Relaxed structures from a DFT study of the ligand transfer F* + AlCl(CH3)2 → CH3* + AlFCl(CH3), which hands CH3 to a top In atom (originally bonded to 3 O and 3 F) on fluorinated bixbyite In2O3(111), with 3.4 F per nm²

They can include metastable forms and reference structures, such as a clean host or a free molecule. Learned potentials proposed many of the starting structures, and made any amorphous part.

A slab (AlC2ClF12H6In48O66), relaxed in r2SCAN+rVV10 with the first 43 atoms held:
136
Lattice="14.3236 0 0 -7.1618 12.4046 0 0 0 25" pbc="T T F"
F 4.151 0.143 6.001
F 12.12 3.526 6
F 5.206 8.733 6
F -0.077 6.39 6.285
F 1.662 9.144 6.285
F -1.592 9.274 6.285
O 3.451 6.006 6.653
O -3.689 6.41 6.653
O 0.23 12.391 6.653
O 8.844 3.03 6.839
O 5.36 3.228 6.839
O 7.274 6.145 6.839
O 10.521 0.148 6.889
O 2.026 3.216 6.889
O 8.93 9.039 6.889
In -1.907 5.341 7.19
In 3.485 8.084 7.189
In -1.586 11.382 7.19
In 3.672 1.929 7.34
In 7.034 1.99 7.258
In 10.812 2.217 7.339
In 9.079 5.097 7.258
In 5.366 5.315 7.258
In 6.993 8.256 7.339
In -0.003 8.269 7.433
In 1.715 5.209 7.535
In -3.512 8.311 7.536
In 1.789 11.287 7.535
In 0.351 2.24 7.654
In -5.401 10.977 7.654
In 5.042 11.591 7.654
O 1.878 0.639 7.798
O 12.827 1.309 7.797
O 6.772 10.455 7.797
O -0.246 4.362 8.107
O 3.502 10.012 8.106
O -3.265 10.432 8.107
O 5.278 0.785 8.201
O 11.001 4.179 8.202
O 5.2 7.438 8.201
O -1.668 7.31 8.318
O 1.661 7.307 8.317
O -0.001 10.191 8.318
O 7.285 2.25 9.341
O 5.431 4.934 9.333
O 8.704 5.201 9.323
O 10.539 1.842 9.531
O 7.458 8.215 9.528
O 3.474 2.35 9.561
O 1.938 4.871 9.727
O -3.903 8.287 9.704
O 1.962 11.648 9.705
O 0.295 2.026 9.832
O -5.557 11.127 9.825
O 5.261 11.649 9.827
In 2.056 0.854 10.128
In 12.535 1.351 10.143
In 6.88 10.183 10.137
In 5.406 1.295 10.212
In 10.483 4.044 10.206
In 5.601 7.069 10.188
In -0.013 4.153 10.327
In -3.571 10.322 10.307
In 3.571 10.338 10.307
In 7.141 4.138 10.369
In 8.744 1.206 10.465
In 3.806 4.221 10.532
In 1.776 6.917 10.48
In 8.914 6.975 10.455
In -2.051 7.385 10.484
In 0.269 10.491 10.47
O -0.291 6.25 10.83
O 1.896 9.025 10.781
O -1.599 9.533 10.79
O -1.936 3.383 10.914
O 5.186 9.04 10.923
O -3.263 12.364 10.918
O 6.864 0.054 11.129
O 10.826 5.929 11.102
O 3.806 6.418 11.086
O 5.535 3.069 11.401
O 8.866 3.328 11.38
O 7.005 6.034 11.379
O 1.651 0.921 12.265
O 12.635 0.944 12.283
O 7.181 10.474 12.275
O 9.103 0.854 12.468
O 0.251 3.918 12.515
O 9.037 7.476 12.459
O -3.879 10.201 12.509
O 3.616 10.677 12.493
O 3.267 4.182 12.635
O 1.596 6.932 12.76
O -1.88 7.617 12.798
O 0.378 10.204 12.815
In 2.105 9.085 12.97
In -1.754 9.666 12.984
In -1.722 3.05 13.082
In -0.32 6.057 13.078
In 5.388 9.447 13.084
In -3.651 12.313 13.081
In 7.141 12.38 13.147
In 3.667 6.185 13.226
In 7.324 0.005 13.325
In 10.658 6.335 13.31
In 10.823 0.181 13.433
In 1.852 2.81 13.362
In 8.758 9.292 13.446
In 8.959 2.957 13.464
In 5.238 3.17 13.489
In 7.328 6.3 13.455
O -2.058 5.023 13.675
O 3.829 8.206 13.75
O -1.771 11.605 13.753
O 3.666 1.82 13.942
O 7.044 2.119 13.878
O 8.974 5.047 13.878
O 5.515 5.251 13.859
O 10.883 2.239 14.01
O 6.93 8.315 13.995
F 0.027 1.811 14.301
F -5.555 11.406 14.309
F 5.495 11.469 14.309
F -4.132 8.141 14.634
F 1.941 11.902 14.63
F 1.575 4.135 15.065
Cl 0.073 6.819 15.551
H 3.413 7.061 15.857
H 4.14 5.47 16.119
Al 1.554 5.28 16.411
C 3.319 6.129 16.425
H 3.551 6.413 17.459
H -0.282 4.035 17.665
C 0.691 4.455 17.938
H 1.289 3.641 18.357
H 0.516 5.171 18.746

A slab (AlC2ClF12H6In48O66), relaxed in r2SCAN+rVV10 with the first 43 atoms held:
136
Lattice="14.3236 0 0 -7.1618 12.4046 0 0 0 25" pbc="T T F"
F 4.151 0.143 6.001
F 12.12 3.526 6
F 5.206 8.733 6
F -0.077 6.39 6.285
F 1.662 9.144 6.285
F -1.592 9.274 6.285
O 3.451 6.006 6.653
O -3.689 6.41 6.653
O 0.23 12.391 6.653
O 8.844 3.03 6.839
O 5.36 3.228 6.839
O 7.274 6.145 6.839
O 10.521 0.148 6.889
O 2.026 3.216 6.889
O 8.93 9.039 6.889
In -1.907 5.341 7.19
In 3.485 8.084 7.189
In -1.586 11.382 7.19
In 3.672 1.929 7.34
In 7.034 1.99 7.258
In 10.812 2.217 7.339
In 9.079 5.097 7.258
In 5.366 5.315 7.258
In 6.993 8.256 7.339
In -0.003 8.269 7.433
In 1.715 5.209 7.535
In -3.512 8.311 7.536
In 1.789 11.287 7.535
In 0.351 2.24 7.654
In -5.401 10.977 7.654
In 5.042 11.591 7.654
O 1.878 0.639 7.798
O 12.827 1.309 7.797
O 6.772 10.455 7.797
O -0.246 4.362 8.107
O 3.502 10.012 8.106
O -3.265 10.432 8.107
O 5.278 0.785 8.201
O 11.001 4.179 8.202
O 5.2 7.438 8.201
O -1.668 7.31 8.318
O 1.661 7.307 8.317
O -0.001 10.191 8.318
O 7.284 2.251 9.341
O 5.43 4.934 9.334
O 8.705 5.201 9.323
O 10.539 1.842 9.532
O 7.459 8.215 9.528
O 3.474 2.351 9.562
O 1.939 4.871 9.728
O -3.903 8.286 9.704
O 1.962 11.649 9.704
O 0.295 2.026 9.833
O -5.557 11.127 9.825
O 5.261 11.649 9.826
In 2.056 0.854 10.128
In 12.535 1.352 10.143
In 6.881 10.182 10.135
In 5.406 1.296 10.212
In 10.484 4.044 10.206
In 5.6 7.068 10.188
In -0.013 4.153 10.328
In -3.571 10.321 10.307
In 3.571 10.338 10.305
In 7.14 4.138 10.37
In 8.743 1.206 10.463
In 3.806 4.221 10.534
In 1.776 6.917 10.481
In 8.914 6.974 10.456
In -2.05 7.384 10.484
In 0.268 10.491 10.47
O -0.291 6.249 10.831
O 1.896 9.026 10.78
O -1.6 9.531 10.79
O -1.935 3.384 10.915
O 5.186 9.041 10.922
O -3.264 12.363 10.919
O 6.863 0.053 11.128
O 10.828 5.928 11.103
O 3.806 6.418 11.088
O 5.534 3.07 11.402
O 8.865 3.328 11.38
O 7.006 6.035 11.379
O 1.651 0.92 12.266
O 12.634 0.943 12.281
O 7.183 10.473 12.273
O 9.101 0.853 12.466
O 0.253 3.919 12.517
O 9.039 7.474 12.46
O -3.879 10.201 12.508
O 3.615 10.679 12.49
O 3.265 4.184 12.638
O 1.596 6.934 12.759
O -1.878 7.616 12.801
O 0.377 10.205 12.814
In 2.105 9.087 12.968
In -1.755 9.665 12.985
In -1.721 3.05 13.084
In -0.319 6.056 13.078
In 5.39 9.448 13.082
In -3.651 12.313 13.081
In 7.139 12.379 13.144
In 3.668 6.186 13.229
In 7.323 0.005 13.324
In 10.659 6.333 13.312
In 10.821 0.181 13.429
In 1.852 2.808 13.364
In 8.759 9.291 13.446
In 8.956 2.956 13.462
In 5.237 3.171 13.49
In 7.329 6.299 13.455
O -2.056 5.023 13.681
O 3.831 8.209 13.745
O -1.772 11.604 13.754
O 3.667 1.819 13.942
O 7.043 2.119 13.879
O 8.973 5.046 13.879
O 5.516 5.251 13.857
O 10.881 2.238 14.005
O 6.931 8.315 13.994
F 0.018 1.81 14.296
F -5.555 11.405 14.307
F 5.496 11.466 14.306
F -4.132 8.139 14.635
F 1.941 11.902 14.629
F 1.579 4.098 15.091
Cl 0.092 6.795 15.556
H 3.5 6.974 15.736
H 4.176 5.408 16.211
Al 1.585 5.269 16.412
C 3.354 6.108 16.393
H 3.535 6.513 17.396
H -0.134 3.931 17.741
C 0.775 4.486 17.989
H 1.454 3.787 18.488
H 0.497 5.244 18.726

A slab (AlC2ClF12H6In48O66), relaxed in r2SCAN+rVV10 with the first 43 atoms held:
136
Lattice="14.3236 0 0 -7.1618 12.4046 0 0 0 25" pbc="T T F"
F 4.151 0.143 6.001
F 12.12 3.526 6
F 5.206 8.733 6
F -0.077 6.39 6.285
F 1.662 9.144 6.285
F -1.592 9.274 6.285
O 3.451 6.006 6.653
O -3.689 6.41 6.653
O 0.23 12.391 6.653
O 8.844 3.03 6.839
O 5.36 3.228 6.839
O 7.274 6.145 6.839
O 10.521 0.148 6.889
O 2.026 3.216 6.889
O 8.93 9.039 6.889
In -1.907 5.341 7.19
In 3.485 8.084 7.189
In -1.586 11.382 7.19
In 3.672 1.929 7.34
In 7.034 1.99 7.258
In 10.812 2.217 7.339
In 9.079 5.097 7.258
In 5.366 5.315 7.258
In 6.993 8.256 7.339
In -0.003 8.269 7.433
In 1.715 5.209 7.535
In -3.512 8.311 7.536
In 1.789 11.287 7.535
In 0.351 2.24 7.654
In -5.401 10.977 7.654
In 5.042 11.591 7.654
O 1.878 0.639 7.798
O 12.827 1.309 7.797
O 6.772 10.455 7.797
O -0.246 4.362 8.107
O 3.502 10.012 8.106
O -3.265 10.432 8.107
O 5.278 0.785 8.201
O 11.001 4.179 8.202
O 5.2 7.438 8.201
O -1.668 7.31 8.318
O 1.661 7.307 8.317
O -0.001 10.191 8.318
O 7.296 2.246 9.337
O 5.44 4.932 9.326
O 8.706 5.199 9.322
O 10.554 1.847 9.542
O 7.451 8.215 9.532
O 3.475 2.344 9.551
O 1.933 4.869 9.722
O -3.911 8.284 9.702
O 1.967 11.655 9.702
O 0.299 2.034 9.84
O -5.559 11.122 9.825
O 5.263 11.653 9.835
In 2.061 0.846 10.114
In 6.877 10.18 10.147
In 5.413 1.289 10.211
In 12.544 1.354 10.158
In 10.488 4.044 10.207
In 5.589 7.066 10.194
In -0.011 4.161 10.33
In -3.572 10.319 10.307
In 3.57 10.34 10.314
In 7.146 4.133 10.367
In 8.752 1.207 10.466
In 3.814 4.219 10.502
In 1.779 6.922 10.474
In 8.904 6.972 10.458
In -2.064 7.385 10.478
In 0.272 10.492 10.47
O -0.311 6.239 10.82
O 1.898 9.037 10.778
O -1.6 9.538 10.784
O -1.923 3.394 10.934
O 5.18 9.038 10.93
O -3.26 12.362 10.919
O 6.872 0.054 11.13
O 10.817 5.923 11.11
O 3.802 6.404 11.093
O 5.55 3.059 11.393
O 8.871 3.325 11.38
O 7 6.028 11.377
O 1.649 0.899 12.245
O 12.655 0.967 12.31
O 7.167 10.468 12.289
O 9.112 0.855 12.471
O 9.021 7.473 12.461
O -3.887 10.197 12.508
O 3.616 10.673 12.509
O 0.26 3.937 12.585
O 3.27 4.127 12.564
O 1.57 6.945 12.69
O -1.917 7.629 12.767
O 0.375 10.211 12.811
In 2.09 9.073 12.981
In -1.754 9.672 12.98
In -1.73 3.079 13.098
In -0.338 6.112 13.065
In 5.364 9.421 13.097
In -3.656 12.303 13.082
In 7.142 12.374 13.165
In 7.327 0.003 13.325
In 1.868 2.782 13.296
In 3.602 6.139 13.255
In 10.641 6.339 13.314
In 10.827 0.184 13.444
In 8.744 9.286 13.446
In 8.949 2.955 13.463
In 5.23 3.167 13.478
In 7.301 6.287 13.456
O -2.044 5.058 13.711
O 3.8 8.176 13.769
O -1.776 11.609 13.752
O 7.036 2.114 13.875
O 8.96 5.045 13.877
O 5.487 5.24 13.861
O 3.645 1.818 13.961
O 10.882 2.252 14.011
O 6.916 8.305 14
F 0.133 1.809 14.333
F -5.552 11.401 14.313
F 5.492 11.485 14.325
F -4.147 8.135 14.638
F 1.94 11.919 14.639
F 2.392 5.211 14.919
Cl 0.109 7.294 15.394
H -0.326 3.975 16.008
Al 1.511 5.737 16.372
C 0.355 4.237 16.827
H 3.302 7.463 16.924
H 0.913 3.331 17.084
C 2.734 6.729 17.504
H -0.283 4.469 17.684
H 3.461 6.072 17.991
H 2.217 7.276 18.296

A slab (CF11H3In48O66), relaxed in r2SCAN+rVV10 with the first 43 atoms held:
129
Lattice="14.3236 0 0 -7.1618 12.4046 0 0 0 25" pbc="T T F"
F 4.151 0.143 6.001
F 12.12 3.526 6
F 5.206 8.733 6
F -0.077 6.39 6.285
F 1.662 9.144 6.285
F -1.592 9.274 6.285
O 3.451 6.006 6.653
O -3.689 6.41 6.653
O 0.23 12.391 6.653
O 8.844 3.03 6.839
O 5.36 3.228 6.839
O 7.274 6.145 6.839
O 10.521 0.148 6.889
O 2.026 3.216 6.889
O 8.93 9.039 6.889
In -1.907 5.341 7.19
In 3.485 8.084 7.189
In -1.586 11.382 7.19
In 3.672 1.929 7.34
In 7.034 1.99 7.258
In 10.812 2.217 7.339
In 9.079 5.097 7.258
In 5.366 5.315 7.258
In 6.993 8.256 7.339
In -0.003 8.269 7.433
In 1.715 5.209 7.535
In -3.512 8.311 7.536
In 1.789 11.287 7.535
In 0.351 2.24 7.654
In -5.401 10.977 7.654
In 5.042 11.591 7.654
O 1.878 0.639 7.798
O 12.827 1.309 7.797
O 6.772 10.455 7.797
O -0.246 4.362 8.107
O 3.502 10.012 8.106
O -3.265 10.432 8.107
O 5.278 0.785 8.201
O 11.001 4.179 8.202
O 5.2 7.438 8.201
O -1.668 7.31 8.318
O 1.661 7.307 8.317
O -0.001 10.191 8.318
O 7.313 2.248 9.329
O 5.459 4.956 9.325
O 8.715 5.219 9.327
O 10.551 1.848 9.541
O 3.477 2.341 9.536
O 7.441 8.245 9.548
O 1.929 4.866 9.715
O -3.909 8.28 9.697
O 1.967 11.644 9.702
O 0.286 2.019 9.838
O -5.56 11.138 9.838
O 5.258 11.649 9.834
In 2.056 0.864 10.17
In 5.416 1.285 10.21
In 12.534 1.338 10.167
In 10.474 4.06 10.196
In 5.569 7.092 10.214
In 6.888 10.217 10.204
In 0.003 4.12 10.312
In -3.57 10.327 10.301
In 3.57 10.329 10.307
In 7.16 4.139 10.368
In 3.838 4.224 10.438
In 8.754 1.201 10.464
In 1.775 6.914 10.47
In 8.891 6.996 10.462
In -2.062 7.383 10.472
In 0.272 10.486 10.467
O -0.3 6.207 10.81
O 1.882 9.01 10.777
O -1.592 9.511 10.772
O -1.936 3.413 10.899
O -3.262 12.371 10.932
O 5.203 9.063 10.963
O 6.871 0.041 11.124
O 10.83 5.934 11.132
O 3.761 6.444 11.111
O 5.604 3.045 11.376
O 8.884 3.334 11.384
O 6.992 6.039 11.376
O 1.666 0.989 12.309
O 12.618 0.981 12.323
O 3.349 4.113 12.433
O 7.152 10.59 12.378
O 9.099 0.858 12.469
O 9.012 7.5 12.461
O -3.864 10.177 12.462
O 3.565 10.664 12.471
O 0.206 3.825 12.606
O 1.481 6.946 12.829
O -1.863 7.613 12.825
O 0.365 10.201 12.816
In 12.482 3.084 13.025
In -0.359 6.008 12.991
In 2.096 9.08 12.961
In -1.767 9.679 12.96
In 5.343 9.453 13.133
In -3.67 12.327 13.104
In 7.315 0.005 13.321
In -0.011 0.072 13.347
In 3.515 6.068 13.312
In 10.627 6.368 13.322
In 10.804 0.169 13.442
In 1.967 2.922 13.373
In 8.747 9.325 13.439
In 8.927 2.969 13.468
In 5.26 3.181 13.457
In 7.273 6.313 13.455
O -2.053 5.056 13.745
O 3.78 8.141 13.747
O -1.783 11.613 13.748
O 7.043 2.114 13.89
O 8.945 5.069 13.872
O 5.465 5.251 13.873
O 3.701 1.849 13.987
O 10.842 2.259 14.034
O 6.915 8.332 13.994
F -5.326 11.319 14.358
F 5.283 11.381 14.366
F 2.199 4.721 14.623
F -4.13 8.137 14.632
F 1.913 11.91 14.638
C 0.104 1.361 15.128
H -0.519 2.261 15.182
H 1.13 1.631 15.414
H -0.246 0.709 15.932
